Relaxed structures: I4/mcm Ta2B(001) on Pm-3m SrTiO3(100)

1 cell of Ta2B(001) on 2 of SrTiO3(100), with [100] along [011]; the film is strained by −4.3% and −4.3% in the plane and +3.6% along its normal. The learned potential PET-MAD placed the film on the substrate, for up to three pairs of terminations. DFT then relaxed up to 6 Å on each side of the interface, with the rest of the substrate held and the rest of the film rigid, and the same atoms of each slab alone.

The interface (10 B, 30 O, 10 Sr, 20 Ta and 10 Ti atoms), relaxed in r2SCAN+rVV10:
80
Lattice="3.902 3.902 0 -3.902 3.902 0 0 0 44.8" pbc="T T F"
O 1.948 1.948 7.143
O 1.948 5.85 7.143
Sr -3.898 3.904 7.351
Sr 0.004 3.904 7.351
Ti -1.95 1.952 9.043
Ti 1.952 1.952 9.043
O -0.001 1.949 9.089
O -1.952 3.9 9.088
O 1.95 3.9 9.088
O -0.001 5.851 9.089
O 1.95 1.949 11.055
Sr -3.9 3.903 11.097
Sr 0.002 3.903 11.097
O 1.95 5.851 11.055
Ti -1.951 1.951 12.99
O 0 1.951 12.99
Ti 1.951 1.951 12.99
O -1.951 3.902 12.99
O 1.951 3.902 12.99
O 0 5.853 12.99
Sr 0 0 14.941
O -1.951 1.951 14.941
O 1.951 1.951 14.941
Sr 0 3.902 14.941
Ti -1.951 1.951 16.892
O 0 1.951 16.892
Ti 1.951 1.951 16.892
O -1.951 3.902 16.892
O 1.951 3.902 16.892
O 0 5.853 16.892
Sr 0 0 18.843
O -1.951 1.951 18.843
O 1.951 1.951 18.843
Sr 0 3.902 18.843
Ti -1.951 1.951 20.745
O -0.003 1.92 20.811
Ti 1.951 1.951 20.824
O -1.919 3.899 20.811
O 1.919 3.905 20.811
O 0.003 5.885 20.811
Sr 0 0 22.675
O -1.951 1.951 22.742
Sr 0 3.902 22.675
O 1.951 1.951 22.804
Ti -1.951 1.951 24.602
Ti 1.951 1.951 24.818
O -0.025 2.403 24.815
O -2.402 3.878 24.815
O 2.402 3.927 24.815
O 0.025 5.403 24.815
Ta -0.109 2.569 26.879
Ta -2.569 3.794 26.879
Ta 2.568 4.011 26.879
Ta 0.108 5.236 26.879
B 1.951 1.952 27.825
B -1.951 1.952 28.37
Ta 0.076 1.3 29.423
Ta 1.299 3.826 29.423
Ta -1.299 3.979 29.423
Ta -0.077 6.506 29.423
B -1.951 1.952 30.429
B 1.951 1.952 30.792
Ta -0.031 2.602 31.935
Ta -2.601 3.872 31.935
Ta 2.601 3.933 31.935
Ta 0.03 5.204 31.935
B -1.951 1.952 33.161
B 1.951 1.952 33.16
Ta 0.001 1.326 34.46
Ta -1.325 3.902 34.461
Ta 1.324 3.902 34.46
Ta -0.001 6.481 34.461
B -1.949 1.952 35.768
B -1.95 5.853 35.769
Ta 0.001 2.583 36.974
Ta -2.581 3.903 36.977
Ta 2.585 3.902 36.974
Ta 0.001 5.223 36.975
B -1.95 1.95 37.703
B -1.948 5.854 37.706

The strained slab of I4/mcm Ta2B(001) alone (10 B and 20 Ta atoms), relaxed in r2SCAN+rVV10:
30
Lattice="3.902 3.902 0 -3.902 3.902 0 0 0 24" pbc="T T F"
Ta -0.001 2.608 6.611
Ta -2.6 3.91 6.611
Ta 2.599 3.91 6.61
Ta 0 5.212 6.611
B -1.952 1.959 7.779
B 1.95 1.959 7.777
Ta 0 1.323 9.1
Ta -1.316 3.91 9.1
Ta 1.314 3.909 9.1
Ta -0.001 6.497 9.1
B -1.952 1.959 10.332
B 1.95 1.959 10.333
Ta -0.001 2.615 11.603
Ta -2.608 3.91 11.603
Ta 2.607 3.91 11.603
Ta 0 5.205 11.604
B -1.952 1.959 12.824
B 1.95 1.959 12.823
Ta 0.001 1.333 14.123
Ta -1.325 3.909 14.124
Ta 1.324 3.909 14.123
Ta -0.001 6.487 14.124
B -1.95 1.959 15.431
B 1.951 1.958 15.432
Ta 0.001 2.59 16.638
Ta -2.581 3.91 16.64
Ta 2.584 3.909 16.637
Ta 0.001 5.23 16.638
B -1.951 1.957 17.366
B 1.953 1.959 17.37

The interface (10 B, 30 O, 10 Sr, 20 Ta and 10 Ti atoms), relaxed in r2SCAN+rVV10:
80
Lattice="3.902 3.902 0 -3.902 3.902 0 0 0 44.8" pbc="T T F"
O 1.948 1.948 7.118
O 1.948 5.85 7.118
Sr -3.898 3.904 7.327
Sr 0.004 3.904 7.327
Ti -1.95 1.952 9.018
Ti 1.952 1.952 9.018
O -0.001 1.949 9.064
O -1.952 3.9 9.063
O 1.95 3.9 9.063
O -0.001 5.851 9.064
O 1.95 1.949 11.029
O 1.95 5.851 11.029
Sr -3.9 3.903 11.072
Sr 0.002 3.903 11.072
Ti -1.951 1.951 12.965
O 0 1.951 12.965
Ti 1.951 1.951 12.965
O -1.951 3.902 12.965
O 1.951 3.902 12.965
O 0 5.853 12.965
Sr 0 0 14.916
O -1.951 1.951 14.916
O 1.951 1.951 14.916
Sr 0 3.902 14.916
Ti -1.951 1.951 16.867
O 0 1.951 16.867
Ti 1.951 1.951 16.867
O -1.951 3.902 16.867
O 1.951 3.902 16.867
O 0 5.853 16.867
Sr 0 0 18.818
O -1.951 1.951 18.818
O 1.951 1.951 18.818
Sr 0 3.902 18.818
Ti 1.95 1.951 20.726
O 0.005 1.896 20.779
O -1.895 3.907 20.779
O 1.896 3.898 20.779
O -0.004 5.909 20.779
Ti 1.95 5.853 20.781
Sr -0.001 0.001 22.672
O -1.951 1.952 22.735
O 1.951 1.952 22.734
Sr 0 3.902 22.673
Ti 1.951 1.952 24.608
Ti -1.952 1.952 24.753
O 0.048 2.416 24.809
O 2.415 3.855 24.809
O -2.415 3.952 24.808
O -0.049 5.391 24.808
B -1.951 1.952 26.722
Ta 0.078 2.572 26.95
Ta 2.57 3.824 26.95
Ta -2.571 3.982 26.951
Ta -0.079 5.235 26.951
B -1.951 1.953 28.341
B 1.95 1.953 28.417
Ta -0.023 1.295 29.578
Ta -1.294 3.881 29.578
Ta 1.293 3.926 29.578
Ta 0.022 6.513 29.578
B 1.95 1.953 30.731
B -1.951 1.953 30.913
Ta -0.001 2.599 32.087
Ta -2.598 3.904 32.086
Ta 2.596 3.903 32.087
Ta 0.001 5.209 32.086
B -1.951 1.952 33.234
B 1.951 1.952 33.405
Ta -0.036 1.324 34.603
Ta -1.324 3.866 34.604
Ta 1.321 3.94 34.604
Ta 0.036 6.483 34.605
B 1.952 1.951 35.738
B -1.949 1.953 35.983
Ta 0.056 2.583 37.097
Ta 2.581 3.849 37.098
Ta -2.579 3.961 37.102
Ta -0.055 5.227 37.097
B -1.951 1.952 37.758

The strained slab of I4/mcm Ta2B(001) alone (10 B and 20 Ta atoms), relaxed in r2SCAN+rVV10:
30
Lattice="3.902 3.902 0 -3.902 3.902 0 0 0 25.6" pbc="T T F"
B -1.954 1.955 7.071
Ta 0.069 2.58 7.788
Ta 2.573 3.833 7.789
Ta -2.58 3.978 7.789
Ta -0.076 5.231 7.789
B -1.954 1.954 8.864
B 1.948 1.955 9.225
Ta -0.072 1.306 10.298
Ta -1.305 3.837 10.298
Ta 1.299 3.974 10.298
Ta 0.065 6.505 10.298
B 1.948 1.954 11.345
B -1.954 1.955 11.667
Ta -0.004 2.601 12.799
Ta -2.6 3.906 12.797
Ta 2.594 3.905 12.799
Ta -0.002 5.211 12.798
B -1.954 1.954 13.946
B 1.948 1.954 14.117
Ta -0.039 1.326 15.315
Ta -1.326 3.868 15.316
Ta 1.319 3.942 15.316
Ta 0.034 6.485 15.316
B 1.949 1.953 16.449
B -1.952 1.955 16.695
Ta 0.054 2.585 17.809
Ta 2.578 3.851 17.81
Ta -2.582 3.963 17.814
Ta -0.057 5.229 17.809
B -1.954 1.954 18.47

The interface (10 B, 30 O, 10 Sr, 20 Ta and 10 Ti atoms), relaxed in r2SCAN+rVV10:
80
Lattice="3.902 3.902 0 -3.902 3.902 0 0 0 43.2" pbc="T T F"
O 1.948 1.948 6.632
O 1.948 5.85 6.632
Sr -3.898 3.904 6.841
Sr 0.004 3.904 6.841
Ti -1.95 1.952 8.533
Ti 1.952 1.952 8.533
O -0.001 1.949 8.578
O -1.952 3.9 8.577
O 1.95 3.9 8.577
O -0.001 5.851 8.578
O 1.95 1.949 10.544
O 1.95 5.851 10.544
Sr -3.9 3.903 10.586
Sr 0.002 3.903 10.586
Ti -1.951 1.951 12.479
O 0 1.951 12.479
Ti 1.951 1.951 12.479
O -1.951 3.902 12.479
O 1.951 3.902 12.479
O 0 5.853 12.479
Sr 0 0 14.43
O -1.951 1.951 14.43
O 1.951 1.951 14.43
Sr 0 3.902 14.43
Ti -1.951 1.951 16.381
O 0 1.951 16.381
Ti 1.951 1.951 16.381
O -1.951 3.902 16.381
O 1.951 3.902 16.381
O 0 5.853 16.381
Sr 0 0 18.332
O -1.951 1.951 18.332
O 1.951 1.951 18.332
Sr 0 3.902 18.332
Ti -1.954 1.955 20.281
O 0.001 1.995 20.278
Ti 1.949 1.955 20.281
O -1.996 3.901 20.279
O 1.998 3.901 20.278
O 0.001 5.806 20.279
Sr -0.001 0.003 22.191
O -1.95 1.95 22.233
O 1.951 1.951 22.233
Sr -0.001 3.905 22.191
Ti -1.952 1.953 24.215
Ti 1.951 1.953 24.215
O -0.001 1.464 24.278
O -1.465 3.902 24.277
O 1.463 3.902 24.277
O -0.001 6.341 24.276
B -1.952 1.952 26.231
B 1.95 1.952 26.231
Ta -0.001 1.296 26.481
Ta -1.296 3.903 26.482
Ta 1.294 3.903 26.481
Ta -0.001 6.51 26.482
B -1.952 1.951 27.888
B 1.95 1.952 27.888
Ta -0.001 2.611 29.143
Ta -2.611 3.903 29.143
Ta 2.609 3.903 29.143
Ta -0.001 5.195 29.143
B -1.952 1.952 30.444
B 1.95 1.952 30.443
Ta 0 1.306 31.66
Ta -1.306 3.902 31.661
Ta 1.304 3.904 31.66
Ta -0.002 6.5 31.661
B 1.95 1.951 32.894
B 1.95 5.853 32.892
Ta -0.001 2.573 34.174
Ta -2.574 3.902 34.175
Ta 2.573 3.902 34.175
Ta 0.001 5.231 34.175
B -1.951 1.95 35.447
B -1.95 5.853 35.443
Ta 0.003 1.327 36.639
Ta -1.322 3.903 36.639
Ta 1.323 3.902 36.638
Ta -0.001 6.483 36.637

The strained slab of I4/mcm Ta2B(001) alone (10 B and 20 Ta atoms), relaxed in r2SCAN+rVV10:
30
Lattice="3.902 3.902 0 -3.902 3.902 0 0 0 24" pbc="T T F"
B -1.954 1.955 6.627
B 1.948 1.954 6.627
Ta -0.003 1.298 7.367
Ta -1.298 3.906 7.367
Ta 1.291 3.905 7.367
Ta -0.003 6.513 7.367
B -1.954 1.955 8.556
B 1.948 1.955 8.556
Ta -0.004 2.599 9.883
Ta -2.598 3.905 9.883
Ta 2.592 3.906 9.883
Ta -0.003 5.213 9.884
B -1.954 1.955 11.146
B 1.948 1.954 11.145
Ta -0.003 1.309 12.394
Ta -1.309 3.905 12.395
Ta 1.301 3.906 12.394
Ta -0.004 6.503 12.395
B -1.954 1.954 13.627
B 1.948 1.954 13.628
Ta -0.004 2.576 14.908
Ta -2.577 3.904 14.909
Ta 2.57 3.905 14.909
Ta -0.001 5.233 14.909
B -1.953 1.953 16.181
B 1.949 1.954 16.177
Ta 0 1.33 17.373
Ta -1.325 3.905 17.373
Ta 1.32 3.905 17.372
Ta -0.003 6.485 17.371
